Relaxed crystal structures

Cs2AgPdCl5 (P4/mmm), relaxed in r2SCAN:
{"group": "P4/mmm", "cell": {"a": 7.354, "c": 4.989}, "sites": [["Cs", "2e", 0, 0.5, 0.5], ["Pd", "1a", 0, 0, 0], ["Ag", "1c", 0.5, 0.5, 0], ["Cl", "4j", 0.224, 0.224, 0], ["Cl", "1d", 0.5, 0.5, 0.5]]}

CsPtAg (P4/mmm), relaxed in r2SCAN:
{"group": "P4/mmm", "cell": {"a": 4.707, "c": 5.166}, "sites": [["Cs", "1a", 0, 0, 0], ["Pt", "1c", 0.5, 0.5, 0], ["Ag", "1d", 0.5, 0.5, 0.5]]}

CsAgSiAs2 (Cmme), relaxed in r2SCAN:
{"group": "Cmme", "cell": {"a": 6.19, "b": 13.925, "c": 6.882}, "sites": [["Cs", "4g", 0, 0.25, 0.2457], ["Ag", "4c", 0, 0, 0], ["Si", "4b", 0.25, 0, 0.5], ["As", "8m", 0, 0.091, 0.6865]]}

CsPdAgAs2 (P21/m), relaxed in r2SCAN:
{"group": "P2_1/m", "cell": {"a": 6.261, "b": 5.629, "c": 8.418, "beta": 93.44}, "sites": [["Cs", "2e", 0.7386, 0.25, 0.384], ["Ag", "2b", 0.5, 0, 0], ["Pd", "2e", 0.9958, 0.25, 0.9749], ["As", "4f", 0.2161, 0.023, 0.2005]]}

CsPdAgAs2 (P21/m), relaxed in r2SCAN:
{"group": "P2_1/m", "cell": {"a": 7.577, "b": 5.968, "c": 6.918, "beta": 86.87}, "sites": [["Cs", "2e", 0.7586, 0.25, 0.3868], ["Ag", "2b", 0.5, 0, 0], ["Pd", "2e", 1.0324, 0.25, 0.8984], ["As", "4f", 0.1937, 0.0447, 0.1496]]}

CsAgSiAs2 (Cccm), relaxed in r2SCAN:
{"group": "Cccm", "cell": {"a": 6.923, "b": 13.852, "c": 6.183}, "sites": [["Cs", "4f", 0.25, 0.75, 0], ["Ag", "4d", 0, 0.5, 0], ["Si", "4a", 0, 0, 0.25], ["As", "8l", 0.187, 0.0909, 0]]}

CsAg2As (P4/nmm), relaxed in r2SCAN:
{"group": "P4/nmm", "origin": 1, "cell": {"a": 6.066, "c": 6.862}, "sites": [["Cs", "2a", 0, 0, 0], ["Ag", "4e", 0.25, 0.25, 0.5], ["As", "2c", 0, 0.5, 0.2983]]}

CsAg2As (I41/amd), relaxed in r2SCAN:
{"group": "I4_1/amd", "origin": 1, "cell": {"a": 5.925, "c": 15.913}, "sites": [["As", "4a", 0, 0, 0], ["Cs", "4b", 0, 0, 0.5], ["Ag", "8c", 0, 0.25, 0.125]]}

CsAg2Sb (I41/amd), relaxed in r2SCAN:
{"group": "I4_1/amd", "origin": 1, "cell": {"a": 5.977, "c": 17.498}, "sites": [["Sb", "4a", 0, 0, 0], ["Cs", "4b", 0, 0, 0.5], ["Ag", "8c", 0, 0.25, 0.125]]}

Cs2AgCrCl6 (R-3m), relaxed in r2SCAN:
{"group": "R-3m", "cell": {"a": 7.295, "c": 36.428}, "sites": [["Cs", "6c", 0, 0, 0.1249], ["Cs", "6c", 0, 0, 0.2897], ["Ag", "6c", 0, 0, 0.4093], ["Cr", "3a", 0, 0, 0], ["Cr", "3b", 0, 0, 0.5], ["Cl", "18h", 0.154, 0.846, 0.4625], ["Cl", "18h", 0.1799, 0.8201, 0.629]]}
